Relaxed structures from a DFT study of Si on Ir's site paired with one Ir vacancy in IrSi (Pnma)

They can include metastable forms and reference structures, such as a clean host or a free molecule. Learned potentials proposed many of the starting structures, and made any amorphous part.

A periodic cell (Ir46Si49), relaxed in r2SCAN:
95
Lattice="0 -9.7603 6.2696 0 9.7603 6.2696 -11.0834 0 -6.2696" pbc="T T T"
Si -9.997 0.82 -2.787
Si -10.108 4.118 -2.659
Si -9.914 -2.455 -2.444
Ir -8.312 -4.193 -1.865
Ir -8.279 -0.714 -1.882
Ir -8.298 2.414 -1.842
Ir -11.078 -4.164 -1.323
Ir -5.508 -0.768 -1.261
Ir -5.539 2.464 -1.283
Si -7.278 -2.447 -0.472
Si -7.258 0.836 -0.368
Si -7.325 4.069 -0.414
Si -7.321 -5.743 -0.34
Si -1.671 0.859 -0.278
Si -9.393 -7.299 0.425
Si -9.299 -4.072 0.411
Si -9.323 -0.794 0.354
Si -9.308 2.385 0.356
Si -3.787 2.469 0.375
Si -9.335 5.612 0.422
Si -3.718 -0.781 0.49
Ir -11.072 3.937 1.234
Ir -5.535 -5.682 1.3
Ir -5.464 -2.457 1.269
Ir -5.487 0.834 1.312
Ir -5.557 4.055 1.265
Ir -8.362 -8.847 1.838
Ir -2.562 -2.595 1.819
Ir -8.294 -2.395 1.807
Ir -8.288 0.782 1.835
Ir -8.319 3.988 1.834
Ir -2.783 4.079 1.835
Ir -8.638 7.366 1.807
Ir -8.32 -5.708 1.884
Ir -2.676 0.954 1.907
Si -1 -4.224 2.74
Si -6.556 -4.053 2.728
Si -6.5 -0.827 2.724
Si -1.101 -0.657 2.67
Si -6.542 2.433 2.749
Si -1.019 2.483 2.702
Si -6.578 5.653 2.732
Si -6.524 8.985 2.735
Si -6.536 -7.284 2.753
Si -4.555 -8.916 3.52
Si -4.54 -5.677 3.535
Si -4.48 -2.465 3.5
Si -10.042 -2.39 3.509
Si -10.077 0.8 3.518
Si -10.062 3.997 3.506
Si -4.555 4.055 3.493
Si -4.539 0.808 3.585
Si -4.572 7.317 3.578
Ir -2.777 -7.348 4.421
Ir -2.766 -4.128 4.421
Ir -8.333 -4.046 4.417
Ir -2.772 -0.853 4.394
Ir -8.315 -0.764 4.389
Ir -8.323 2.436 4.413
Ir -2.776 2.482 4.42
Ir -2.78 5.599 4.392
Ir -2.764 9.123 4.446
Ir 0 -0.733 4.891
Ir 0 2.35 4.898
Ir -0.013 -7.381 5.029
Ir -5.562 -4.03 4.984
Ir -5.545 -0.885 5.001
Ir -5.548 2.476 4.992
Ir -5.551 5.636 4.985
Ir -0.012 5.894 5.078
Si -1.91 7.333 5.731
Si -1.77 -2.47 5.843
Si -1.815 0.814 5.848
Si -1.767 -5.736 5.895
Si -7.372 -2.421 5.865
Si -7.265 0.853 5.855
Si -1.711 4.056 5.851
Si -9.235 -0.632 6.624
Si -3.766 2.452 6.642
Si -3.777 5.644 6.635
Si -3.808 -4.074 6.655
Si -3.797 -0.831 6.684
Si -0.013 7.639 7.331
Ir -0.023 -2.408 7.534
Ir -0.007 0.791 7.538
Ir -0.005 -5.652 7.575
Ir -5.686 -2.454 7.597
Ir -5.554 0.864 7.55
Ir -2.841 -2.47 8.138
Ir -2.79 0.828 8.101
Ir -2.759 4.054 8.109
Si -1.017 -4.031 9.017
Si -1.056 -0.797 9.007
Si -1.029 2.375 9.018
Ir -0.008 -0.817 11.383

A periodic cell (Ir46Si49), relaxed in r2SCAN:
95
Lattice="0 -9.7603 6.2696 0 9.7603 6.2696 -11.0834 0 -6.2696" pbc="T T T"
Ir -11.052 0.92 -5.04
Si -10.054 0.839 -2.751
Si -10.083 4.064 -2.706
Si -9.932 -2.459 -2.477
Ir -8.303 -4.181 -1.888
Ir -8.299 -0.751 -1.864
Ir -8.312 2.416 -1.862
Ir -11.08 -7.283 -1.301
Ir -5.509 -0.776 -1.305
Ir -5.54 2.38 -1.281
Ir -11.069 5.807 -1.226
Si -7.272 -2.458 -0.461
Si -7.271 -5.728 -0.361
Si -7.295 0.82 -0.373
Si -7.236 4.008 -0.435
Si -9.152 5.546 0.335
Si -9.299 -7.289 0.378
Si -9.3 -4.09 0.404
Si -9.304 -0.815 0.41
Si -3.724 -0.765 0.353
Si -9.311 2.409 0.364
Si -3.755 2.423 0.374
Ir -5.419 -2.378 1.244
Ir -5.523 -5.704 1.314
Ir -5.518 0.772 1.292
Ir -5.535 3.996 1.26
Ir -11.071 4.165 1.257
Ir -8.715 7.394 1.719
Ir -8.302 -5.698 1.846
Ir -8.277 -2.454 1.842
Ir -2.468 -2.343 1.815
Ir -8.311 0.831 1.834
Ir -2.747 0.825 1.845
Ir -8.29 3.962 1.841
Ir -8.3 -8.913 1.859
Ir -2.782 4.056 1.851
Si -6.535 -7.318 2.741
Si -6.502 -4.037 2.701
Si -6.557 -0.82 2.737
Si -1.012 -0.65 2.749
Si -6.529 2.391 2.745
Si -6.551 5.632 2.713
Si -6.565 8.979 2.731
Si -1.104 -4.195 2.832
Si -1.031 2.482 2.785
Si -4.554 -8.933 3.491
Si -4.475 -2.404 3.49
Si -4.531 0.783 3.531
Si -10.053 4.049 3.499
Si -4.556 4.026 3.519
Si -4.566 -5.684 3.583
Si -9.983 -2.401 3.607
Si -10.082 0.855 3.55
Si -4.606 7.294 3.555
Ir -2.78 -7.332 4.414
Ir -8.295 -4.157 4.39
Ir -2.797 -4.061 4.448
Ir -2.779 -0.817 4.439
Ir -8.462 -0.685 4.36
Ir -8.298 2.439 4.426
Ir -2.78 2.422 4.425
Ir -2.774 5.564 4.423
Ir -2.691 9.079 4.391
Ir -0.009 -4.136 4.996
Ir -5.558 -3.958 4.975
Ir -5.602 -0.834 4.994
Ir 0 -0.762 4.956
Ir -5.536 2.402 4.982
Ir -0.01 2.406 5.017
Ir -5.531 5.633 5
Si -1.824 7.336 5.663
Si -1.657 -8.93 5.823
Si -7.415 -2.395 5.777
Si -1.8 -5.714 5.894
Si -1.771 -2.447 5.895
Si -7.304 0.827 5.892
Si -1.791 0.815 5.902
Si -1.769 4.02 5.89
Si -9.425 -0.621 6.58
Si -3.846 -4.094 6.676
Si -3.808 -0.835 6.705
Si -3.791 2.437 6.654
Si -3.73 5.7 6.694
Si -0.012 6.851 7.336
Ir -5.54 0.818 7.538
Ir -0.002 -5.716 7.581
Ir -0.017 -2.456 7.62
Ir -5.734 -2.434 7.578
Ir -0.009 0.805 7.611
Ir -2.787 0.845 8.11
Ir -2.774 4.027 8.137
Ir -2.863 -2.522 8.151
Si -1.144 -0.819 8.904
Si -1.014 -4.082 9.034
Si -1.008 2.456 9

A periodic cell (Ir46Si49), relaxed in r2SCAN:
95
Lattice="0 -9.7603 6.2696 0 9.7603 6.2696 -11.0834 0 -6.2696" pbc="T T T"
Ir -11.075 0.892 -5.013
Si -10.068 0.848 -2.763
Si -10.05 4.03 -2.699
Si -9.909 -2.435 -2.493
Ir -8.291 -4.147 -1.862
Ir -8.31 -0.697 -1.88
Ir -8.303 2.422 -1.835
Ir -5.539 -0.727 -1.282
Ir -5.536 2.421 -1.294
Si -7.272 -2.42 -0.467
Si -7.285 -5.731 -0.38
Si -1.722 0.855 -0.407
Si -7.266 4.027 -0.407
Si -7.304 0.84 -0.339
Si -9.269 5.512 0.24
Si -3.779 2.409 0.341
Si -9.319 -7.296 0.351
Si -9.279 -4.082 0.416
Si -9.315 -0.806 0.398
Si -3.726 -0.798 0.385
Si -9.344 2.418 0.43
Si -11.068 7.029 0.966
Ir -5.432 -2.407 1.248
Ir -11.08 4.274 1.227
Ir -5.52 -5.707 1.292
Ir -5.529 0.793 1.303
Ir -5.549 3.999 1.275
Ir -8.3 -5.737 1.829
Ir -2.514 -2.476 1.83
Ir -8.275 -2.421 1.833
Ir -2.763 0.841 1.84
Ir -8.318 4.05 1.845
Ir -2.804 3.961 1.845
Ir -8.629 7.237 1.756
Ir -8.306 -8.859 1.852
Ir -8.322 0.801 1.868
Si -6.535 -7.306 2.748
Si -6.511 -4.052 2.698
Si -6.543 -0.821 2.737
Si -1.037 -0.708 2.723
Si -6.56 2.4 2.747
Si -6.541 5.655 2.714
Si -6.567 9.002 2.725
Si -1.016 2.459 2.783
Si -1.073 -4.162 2.856
Si -4.537 -8.918 3.488
Si -4.537 -5.68 3.549
Si -4.492 -2.436 3.509
Si -4.535 0.799 3.536
Si -4.581 4.008 3.514
Si -10.056 4.083 3.515
Si -9.983 -2.507 3.598
Si -10.125 0.781 3.587
Si -4.61 7.352 3.57
Ir -8.406 -4.177 4.325
Ir -2.764 -7.322 4.383
Ir -2.774 -0.801 4.411
Ir -8.323 -0.747 4.427
Ir -8.321 2.444 4.41
Ir -2.777 2.437 4.431
Ir -2.752 5.536 4.384
Ir -2.769 9.084 4.409
Ir -2.797 -4.053 4.487
Ir -0.004 -7.253 4.959
Ir -0.004 -4.082 4.996
Ir -5.584 -4.031 4.996
Ir -5.561 -0.842 4.976
Ir -0.003 -0.763 4.952
Ir -5.543 2.409 4.992
Ir 0.001 2.421 5.035
Ir -5.527 5.643 4.973
Ir -11.079 -1.004 5.075
Si -1.872 7.293 5.65
Si -7.381 -2.459 5.794
Si -1.682 4.067 5.835
Si -1.796 -5.715 5.899
Si -1.779 -2.415 5.907
Si -7.305 0.839 5.879
Si -1.781 0.822 5.898
Si -3.827 -0.777 6.645
Si -3.77 5.67 6.647
Si -9.302 -0.723 6.689
Si -3.751 2.451 6.671
Si -3.809 -4.056 6.755
Ir -5.54 0.845 7.536
Ir -0.005 -5.678 7.626
Ir -0.013 -2.527 7.638
Ir -5.702 -2.42 7.581
Ir -0.003 0.738 7.584
Ir -2.765 0.797 8.104
Ir -2.755 4.102 8.123
Ir -2.859 -2.319 8.162
Si -1.23 -4.092 8.901
Si -0.972 2.459 8.938
Si -0.995 -0.851 9.041

A periodic cell (Ir46Si49), relaxed in r2SCAN:
95
Lattice="0 -9.7603 6.2696 0 9.7603 6.2696 -11.0834 0 -6.2696" pbc="T T T"
Si -10.086 0.823 -2.781
Si -10.116 4.083 -2.671
Si -9.83 -2.44 -2.485
Ir -8.3 -4.228 -1.882
Ir -8.3 -0.652 -1.882
Ir -8.314 2.428 -1.836
Ir -5.529 -0.734 -1.284
Ir -5.522 2.467 -1.278
Si -7.305 -2.44 -0.521
Si -1.748 0.844 -0.425
Si -7.28 4.032 -0.398
Si -7.273 -5.74 -0.345
Si -7.273 0.859 -0.344
Si -9.338 -7.269 0.39
Si -9.308 -4.08 0.381
Si -3.745 -3.94 0.439
Si -3.745 -0.941 0.44
Si -9.307 -0.801 0.382
Si -9.339 2.389 0.391
Si -3.748 2.417 0.396
Si -9.238 5.564 0.387
Si -10.99 7.32 1.068
Ir -5.481 -2.442 1.229
Ir -5.525 -5.663 1.312
Ir -5.526 0.783 1.312
Ir 0 0.807 1.254
Ir -5.537 4.005 1.283
Ir -8.306 -8.843 1.846
Ir -8.304 -2.442 1.819
Ir -2.763 0.725 1.813
Ir -8.305 3.963 1.846
Ir -2.779 4.073 1.829
Ir -8.543 7.32 1.792
Ir -8.318 -5.678 1.867
Ir -8.319 0.798 1.867
Si -1.034 -4.1 2.727
Si -6.547 -4.043 2.735
Si -6.546 -0.839 2.734
Si -1.035 -0.781 2.728
Si -1.001 2.455 2.715
Si -6.533 5.631 2.73
Si -6.533 9.011 2.729
Si -6.536 -7.272 2.758
Si -6.535 2.392 2.757
Si -4.465 -2.441 3.44
Si -4.533 -8.896 3.514
Si -4.519 -5.64 3.538
Si -10.036 -2.44 3.523
Si -4.519 0.759 3.539
Si -4.533 4.016 3.514
Si -10.086 4.057 3.488
Si -10.116 0.797 3.598
Si -4.596 7.321 3.581
Ir -2.762 -7.269 4.389
Ir -8.326 -4.117 4.416
Ir -2.78 -4.019 4.375
Ir -2.78 -0.865 4.375
Ir -8.326 -0.763 4.416
Ir -2.762 2.391 4.389
Ir -8.314 2.452 4.433
Ir -2.775 5.6 4.399
Ir -2.775 9.041 4.398
Ir -0.001 -4.074 4.944
Ir 0 -0.808 4.944
Ir -0.007 -7.242 4.988
Ir -5.557 -4.001 4.996
Ir -5.557 -0.881 4.996
Ir -5.522 2.414 4.992
Ir -0.007 2.363 4.988
Ir -5.529 5.615 4.985
Ir -0.01 5.835 5.107
Si -7.352 -2.44 5.84
Si -1.748 4.037 5.844
Si -1.901 7.321 5.759
Si -1.777 -5.671 5.884
Si -1.788 -2.441 5.896
Si -7.279 0.848 5.871
Si -1.778 0.79 5.883
Si -3.817 -4.055 6.68
Si -3.817 -0.826 6.68
Si -9.237 -0.683 6.656
Si -3.747 2.464 6.664
Ir 0 4.074 7.523
Ir -0.01 -5.625 7.591
Ir -5.667 -2.44 7.603
Ir -0.016 -2.44 7.566
Ir -0.01 0.745 7.59
Ir -5.537 0.878 7.552
Ir -2.837 -2.44 8.145
Ir -2.779 0.807 8.098
Ir -2.762 4.156 8.082
Si -1.032 -4.042 9.037
Si -1.032 -0.839 9.037
Si -1.001 2.425 8.984
Ir -0.01 -0.955 11.377

A periodic cell (Ir46Si49), relaxed in r2SCAN:
95
Lattice="0 -9.7603 6.2696 0 9.7603 6.2696 -11.0834 0 -6.2696" pbc="T T T"
Si -9.982 -2.439 -2.815
Si -10.065 0.773 -2.743
Si -10.067 4.092 -2.649
Ir -8.323 -4.015 -1.92
Ir -8.323 -0.864 -1.92
Ir -8.31 2.361 -1.869
Ir -11.06 -7.251 -1.258
Ir -5.545 -0.786 -1.281
Ir -11.059 2.37 -1.258
Ir -5.55 2.412 -1.304
Si -7.309 -5.661 -0.39
Si -7.262 -2.439 -0.412
Si -7.307 0.781 -0.391
Si -1.721 0.87 -0.383
Si -7.322 4.042 -0.448
Si -9.294 -7.29 0.428
Si -9.329 -4.027 0.362
Si -9.33 -0.852 0.361
Si -3.768 -0.76 0.416
Si -9.294 2.41 0.427
Si -3.796 2.47 0.375
Si -9.229 5.745 0.388
Ir -5.549 -5.704 1.292
Ir -11.082 -5.611 1.332
Ir -11.079 -2.439 1.305
Ir -5.447 -2.443 1.267
Ir -5.549 0.829 1.292
Ir -0.006 0.811 1.295
Ir -5.562 4.097 1.25
Ir -8.332 -9.024 1.82
Ir -8.32 -5.61 1.85
Ir -8.262 -2.439 1.832
Ir -2.593 -2.448 1.821
Ir -8.32 0.731 1.849
Ir -2.78 0.881 1.849
Ir -8.332 4.142 1.82
Ir -2.777 4.067 1.84
Si -6.573 -7.333 2.706
Si -6.516 -4.057 2.733
Si -6.514 -0.822 2.731
Si -1.077 -0.719 2.748
Si -6.573 2.455 2.707
Si -0.975 2.47 2.744
Si -6.581 5.728 2.703
Si -6.58 8.913 2.703
Si -1.071 -4.164 2.753
Si -4.571 -8.939 3.487
Si -4.556 -5.704 3.538
Si -10.037 -2.439 3.509
Si -4.499 -2.44 3.514
Si -4.556 0.826 3.539
Si -10.064 4.106 3.527
Si -4.571 4.059 3.486
Si -10.067 0.789 3.62
Si -4.545 7.32 3.551
Ir -2.762 -7.31 4.418
Ir -2.786 -4.089 4.428
Ir -8.31 -4.031 4.415
Ir -8.309 -0.847 4.414
Ir -2.787 -0.791 4.426
Ir -2.762 2.432 4.419
Ir -8.311 2.519 4.401
Ir -2.783 5.54 4.417
Ir -2.783 9.101 4.42
Ir -0.017 -3.981 4.936
Ir -0.018 -0.899 4.935
Ir -5.546 -4.041 4.969
Ir -5.546 -0.84 4.969
Ir -5.55 2.471 4.967
Ir -5.546 5.666 4.986
Ir -0.008 5.851 5.114
Si -1.953 7.321 5.716
Si -7.321 0.839 5.822
Si -1.753 -5.692 5.892
Si -7.319 -2.439 5.946
Si -1.799 -2.44 5.883
Si -1.754 0.813 5.891
Si -1.719 4.011 5.885
Si -3.795 2.414 6.647
Si -3.782 -4.068 6.674
Si -9.231 -0.864 6.656
Si -3.783 -0.811 6.675
Si -3.771 5.639 6.677
Si -0.063 7.317 7.326
Ir -5.58 -2.441 7.549
Ir -5.562 0.785 7.52
Ir 0 0.732 7.601
Ir -0.005 4.067 7.564
Ir -2.778 0.816 8.11
Ir -2.779 4.009 8.117
Ir -2.776 -2.441 8.164
Si -0.976 2.411 9.014
Si -1.02 -4.052 9.057
Si -1.022 -0.826 9.057
Ir -0.008 -0.968 11.383

A periodic cell (Ir46Si49), relaxed in r2SCAN:
95
Lattice="0 -9.7603 6.2696 0 9.7603 6.2696 -11.0834 0 -6.2696" pbc="T T T"
Si -10.074 0.871 -2.765
Si -10.083 4.081 -2.788
Si -9.939 -2.255 -2.659
Ir -8.61 -4.163 -1.925
Ir -8.293 -0.661 -1.875
Ir -8.335 2.452 -1.892
Si -11.046 -4.964 -1.427
Ir -5.56 -0.811 -1.321
Ir -11.062 -0.733 -1.251
Ir -5.574 2.367 -1.278
Si -7.349 -2.432 -0.487
Si -7.354 -5.717 -0.413
Si -1.752 0.74 -0.352
Si -7.328 0.877 -0.351
Si -7.252 4.041 -0.448
Si -9.227 5.696 0.273
Si -9.339 -7.291 0.39
Si -9.369 -4.012 0.373
Si -9.304 -0.798 0.408
Si -3.812 -0.814 0.362
Si -9.372 2.45 0.404
Si -3.814 2.36 0.428
Si -3.774 -4.108 0.517
Ir -5.537 -5.742 1.269
Ir -11.082 -2.447 1.281
Ir -5.528 -2.409 1.257
Ir -11.079 0.82 1.303
Ir -5.551 0.803 1.289
Ir 0.001 0.796 1.31
Ir -5.518 4.051 1.268
Ir -11.01 7.112 1.397
Ir -8.311 4.063 1.736
Ir -8.32 -8.899 1.814
Ir -8.323 -5.63 1.809
Ir -8.295 -2.438 1.815
Ir -8.273 7.269 1.835
Ir -2.732 -2.311 1.895
Ir -2.767 0.75 1.853
Ir -8.315 0.842 1.867
Ir -2.773 4.034 1.873
Si -1.354 -4.227 2.459
Si -10.175 5.035 2.574
Si -6.563 -7.334 2.729
Si -6.47 -4.067 2.692
Si -6.55 -0.815 2.735
Si -6.571 2.435 2.733
Si -1.003 2.475 2.687
Si -6.534 5.676 2.737
Si -6.561 8.944 2.692
Si -0.954 -0.843 2.756
Si -4.566 -8.989 3.486
Si -4.548 -5.775 3.542
Si -10.046 -2.46 3.542
Si -4.511 -2.398 3.534
Si -4.538 0.83 3.524
Si -4.559 4.067 3.522
Si -10.074 0.849 3.553
Si -4.55 7.298 3.551
Ir -2.83 -7.492 4.44
Ir -8.245 -4.088 4.361
Ir -8.315 -0.812 4.409
Ir -2.756 -0.749 4.421
Ir -8.341 2.4 4.438
Ir -2.779 2.479 4.394
Ir -2.774 8.922 4.44
Ir -2.499 -4.11 4.512
Ir -2.814 5.631 4.477
Ir -5.399 -4.077 4.939
Ir -0.068 -7.332 5.014
Ir -11.07 -0.854 5.027
Ir -5.547 -0.785 4.974
Ir -5.563 2.464 4.952
Ir -0.014 2.496 5.011
Ir -0.004 5.637 5.029
Ir -5.656 5.656 4.997
Si -7.259 -2.439 5.825
Si -1.944 -5.867 5.934
Si -1.709 -2.369 5.852
Si -7.33 0.83 5.855
Si -1.76 0.866 5.878
Si -1.742 7.282 5.902
Si -1.705 4.019 5.959
Si -3.777 -0.811 6.627
Si -3.819 2.37 6.588
Si -3.727 -4.034 6.725
Si -9.278 -0.812 6.687
Ir -0.02 -5.548 7.439
Ir -5.524 -2.459 7.535
Ir -5.556 0.816 7.523
Ir -2.766 -2.354 8.147
Ir -2.778 0.792 8.104
Ir -2.726 3.779 8.178
Si -1.058 -4.049 9.028
Si -0.993 -0.804 9.044
Si -1.012 2.385 9.043

A periodic cell (Ir46Si49), relaxed in r2SCAN:
95
Lattice="0 -9.7603 6.2696 0 9.7603 6.2696 -11.0834 0 -6.2696" pbc="T T T"
Si -10.087 0.82 -2.809
Si -10.082 4.097 -2.702
Si -9.914 -2.252 -2.599
Ir -8.643 -4.231 -1.886
Ir -8.295 -0.631 -1.907
Ir -8.307 2.426 -1.887
Si -10.97 -5.023 -1.282
Ir -5.559 -0.755 -1.327
Ir -11.081 2.365 -1.348
Ir -5.535 2.457 -1.28
Ir -11.049 5.856 -1.256
Si -7.376 -2.404 -0.51
Si -7.262 4.034 -0.456
Si -7.326 -5.763 -0.396
Si -7.272 0.872 -0.369
Si -1.77 0.75 -0.349
Si -9.17 5.709 0.237
Si -9.321 2.362 0.317
Si -9.345 -7.323 0.409
Si -3.914 -4.035 0.432
Si -9.329 -0.758 0.361
Si -3.819 -0.818 0.372
Si -9.286 -4.023 0.479
Si -3.817 2.392 0.478
Ir -5.385 -5.772 1.21
Ir -11.079 -5.536 1.237
Ir -5.571 -2.348 1.256
Ir -0.004 0.702 1.294
Ir -5.539 0.814 1.294
Ir -5.55 4.037 1.297
Ir -11.053 7.207 1.461
Ir -8.364 3.981 1.712
Ir -8.306 -8.901 1.82
Ir -8.267 -5.731 1.848
Ir -8.303 -2.3 1.806
Ir -8.313 7.274 1.827
Ir -2.779 -2.444 1.882
Ir -2.771 0.722 1.863
Ir -8.307 0.824 1.853
Ir -2.774 4.071 1.956
Si -1.517 -4.374 2.3
Si -10.097 5.297 2.545
Si -6.456 -4.091 2.633
Si -6.528 -7.318 2.742
Si -0.986 2.423 2.675
Si -6.576 5.658 2.726
Si -6.542 8.959 2.675
Si -0.991 -0.864 2.79
Si -6.538 -0.784 2.773
Si -6.565 2.426 2.766
Si -4.393 -5.764 3.42
Si -4.546 -8.927 3.502
Si -10.019 -2.379 3.494
Si -4.53 0.814 3.527
Si -10.093 0.871 3.521
Si -4.603 7.339 3.525
Si -4.549 -2.431 3.574
Si -4.574 4.068 3.58
Ir -8.216 -4.093 4.326
Ir -2.798 -7.376 4.407
Ir -2.783 -0.811 4.415
Ir -8.315 -0.74 4.414
Ir -8.341 2.374 4.442
Ir -2.79 8.956 4.436
Ir -2.457 -4.323 4.465
Ir -2.766 2.392 4.458
Ir -2.824 5.798 4.489
Ir -5.39 -4.199 4.912
Ir -11.082 -0.822 5.007
Ir -5.548 -0.76 5.007
Ir -0.009 -0.766 5.018
Ir -5.535 2.415 4.972
Ir -5.698 5.699 4.985
Ir -0.057 -7.39 5.08
Si -1.65 4.082 5.622
Si -1.74 -2.463 5.809
Si -7.243 -2.424 5.772
Si -7.306 0.836 5.89
Si -1.8 0.793 5.897
Si -1.742 7.366 5.929
Si -1.892 -5.905 6.052
Si -3.75 -4.082 6.697
Si -9.277 -0.806 6.676
Si -3.773 -0.832 6.652
Si -3.764 2.421 6.686
Ir -0.19 3.829 7.433
Ir -5.561 -2.493 7.522
Ir -0.012 -2.426 7.527
Ir -5.536 0.845 7.548
Ir -0.009 0.801 7.55
Ir -2.8 -2.424 8.131
Ir -2.772 0.791 8.128
Si -1.041 -3.995 9.038
Si -1.02 -0.815 9.027
Si -1.051 2.394 9.05

A periodic cell (Ir46Si49), relaxed in r2SCAN:
95
Lattice="0 -9.7603 6.2696 0 9.7603 6.2696 -11.0834 0 -6.2696" pbc="T T T"
Ir -11.043 0.99 -4.983
Si -10.051 0.884 -2.711
Si -10.067 4.038 -2.737
Si -9.937 -2.479 -2.436
Ir -8.303 -4.204 -1.882
Ir -8.316 -0.701 -1.878
Ir -8.299 2.481 -1.844
Ir -5.537 -0.791 -1.298
Ir -11.066 -0.748 -1.269
Ir -5.536 2.356 -1.267
Ir -10.145 7.344 -0.574
Si -7.303 -2.451 -0.505
Si -7.226 -5.734 -0.395
Si -7.298 0.844 -0.374
Si -1.659 0.76 -0.416
Si -7.186 4.051 -0.417
Si -9.316 -7.265 0.333
Si -3.717 -0.844 0.332
Si -9.308 5.353 0.273
Si -9.297 -4.149 0.367
Si -9.261 -0.797 0.44
Si -3.773 2.341 0.374
Si -9.315 2.446 0.354
Ir -5.432 -2.448 1.248
Ir -5.501 -5.69 1.304
Ir -5.521 0.74 1.282
Ir -5.534 4.008 1.291
Ir -8.287 -5.73 1.816
Ir -8.264 -2.544 1.782
Ir -2.433 -2.295 1.815
Ir -2.738 0.758 1.838
Ir -8.309 0.907 1.83
Ir -8.632 7.189 1.826
Ir -8.278 -8.749 1.902
Ir -2.816 3.928 1.869
Ir -8.293 3.988 1.871
Si -6.488 -4.064 2.736
Si -6.58 -0.843 2.708
Si -6.502 2.388 2.74
Si -6.548 5.661 2.71
Si -6.611 8.993 2.706
Si -6.487 -7.284 2.768
Si -0.958 -0.643 2.771
Si -1.049 2.486 2.816
Si -1.176 -4.344 2.898
Si -9.942 -2.422 3.422
Si -4.563 -8.972 3.489
Si -4.479 -2.408 3.467
Si -4.536 0.755 3.504
Si -10.073 0.851 3.544
Si -10.063 4.023 3.528
Si -4.628 7.346 3.509
Si -4.527 -5.688 3.628
Si -4.558 4.039 3.582
Ir -8.397 -4.241 4.322
Ir -8.409 -0.641 4.329
Ir -2.798 -7.467 4.426
Ir -2.767 -0.825 4.411
Ir -8.303 2.404 4.416
Ir -2.798 2.379 4.422
Ir -2.727 5.826 4.409
Ir -2.694 8.973 4.383
Ir -2.822 -3.974 4.49
Ir -0.025 -7.318 4.987
Ir -0.033 -4.177 5.035
Ir -5.575 -3.942 5.01
Ir -5.595 -0.849 4.972
Ir -5.542 2.352 4.978
Ir -0.024 2.47 5.015
Ir -5.505 5.722 4.986
Si -1.484 7.398 5.657
Si -7.398 -2.428 5.753
Si -1.756 4.118 5.765
Si -1.866 -5.743 5.862
Si -1.764 -2.402 5.904
Si -7.309 0.815 5.908
Si -1.786 0.811 5.889
Si -3.84 -0.777 6.619
Si -3.781 2.436 6.616
Si -3.656 5.722 6.715
Si -3.818 -4.079 6.757
Si -9.386 -0.585 6.827
Ir -5.546 0.846 7.538
Ir -0.02 4.078 7.507
Ir -0.031 -5.707 7.622
Ir -0.027 -2.492 7.641
Ir -5.729 -2.411 7.57
Ir -0.004 0.869 7.6
Si -0.067 6.775 7.676
Ir -2.883 -2.337 8.105
Ir -2.794 0.827 8.095
Ir -2.783 3.944 8.165
Si -1.253 -4.082 8.881
Si -1.111 -0.792 8.895
Si -1.051 2.408 9.048

A periodic cell (Ir46Si49), relaxed in r2SCAN:
95
Lattice="0 -9.7603 6.2696 0 9.7603 6.2696 -11.0834 0 -6.2696" pbc="T T T"
Si -10.012 -2.475 -2.755
Si -10.057 4.088 -2.799
Si -10.101 0.878 -2.684
Ir -8.302 -0.757 -1.895
Ir -8.327 -4.097 -1.836
Ir -8.323 2.451 -1.846
Ir -11.073 -7.226 -1.295
Ir -5.522 -0.748 -1.317
Ir -5.541 2.444 -1.295
Ir -11.08 5.668 -1.297
Ir -11.08 2.61 -1.241
Si -7.332 -2.408 -0.461
Si -7.324 -5.735 -0.416
Si -7.321 0.826 -0.404
Si -7.319 4.049 -0.402
Si -9.297 -7.343 0.34
Si -9.34 -0.79 0.345
Si -9.249 5.663 0.325
Si -9.273 -4.072 0.416
Si -3.826 -4.07 0.449
Si -3.812 -0.778 0.448
Si -9.323 2.447 0.412
Si -3.789 2.464 0.429
Ir -5.534 -5.805 1.246
Ir -5.578 -2.409 1.246
Ir -5.434 0.858 1.241
Ir -11.024 7.082 1.228
Ir -11.063 -5.652 1.25
Ir -11.057 -2.487 1.319
Ir -0.062 1.003 1.298
Ir -11.064 4.113 1.331
Ir -5.558 4.078 1.281
Ir -8.336 -8.915 1.832
Ir -8.298 -5.783 1.825
Ir -8.308 -2.364 1.808
Ir -8.302 0.806 1.843
Ir -8.311 4.08 1.844
Ir -2.777 4.13 1.822
Ir -8.272 7.243 1.842
Ir -2.78 -2.394 1.857
Si -0.715 -0.923 2.446
Si -6.61 -4.136 2.621
Si -6.575 -0.774 2.702
Si -6.589 2.449 2.713
Si -1.07 2.559 2.722
Si -6.532 8.947 2.656
Si -6.571 -7.339 2.769
Si -1.041 -4.07 2.803
Si -6.573 5.652 2.788
Si -4.747 -2.603 3.42
Si -4.463 1.054 3.373
Si -4.498 -8.934 3.509
Si -4.555 -5.724 3.502
Si -10.027 -2.482 3.51
Si -10.066 4.107 3.534
Si -4.578 4.105 3.495
Ir -2.309 0.25 3.585
Si -10.102 0.785 3.599
Si -4.566 7.307 3.595
Ir -8.32 -4.096 4.347
Ir -2.838 -3.899 4.424
Ir -8.201 -0.837 4.42
Ir -8.321 2.401 4.39
Ir -2.771 2.76 4.393
Ir -2.755 -7.353 4.481
Ir -2.802 5.648 4.473
Ir -2.732 8.942 4.502
Si -3.447 -1.31 4.687
Ir -0.016 -0.883 4.937
Ir -5.532 2.409 4.944
Ir -5.596 -4.161 4.964
Ir -0.025 -4.011 5.002
Ir -11.024 -0.962 5.032
Ir -5.574 5.65 5.011
Si -1.558 -8.945 5.754
Si -1.787 -5.641 5.842
Si -7.235 -2.459 5.818
Si -7.244 0.784 5.825
Si -1.677 0.923 5.79
Si -1.765 7.285 5.906
Si -1.707 -2.444 5.982
Si -1.729 4.152 5.993
Si -3.814 -4.062 6.631
Si -3.763 2.459 6.63
Si -9.261 -0.851 6.687
Si -3.926 -0.889 6.949
Ir -5.53 -2.577 7.54
Ir -5.531 0.904 7.51
Ir -0.001 0.806 7.567
Ir -2.759 0.854 8.043
Ir -2.756 -2.562 8.231
Ir -2.761 4.08 8.198
Si -0.993 -4.089 9.047
Si -1.012 -0.841 9.008
Si -0.979 2.458 9.019
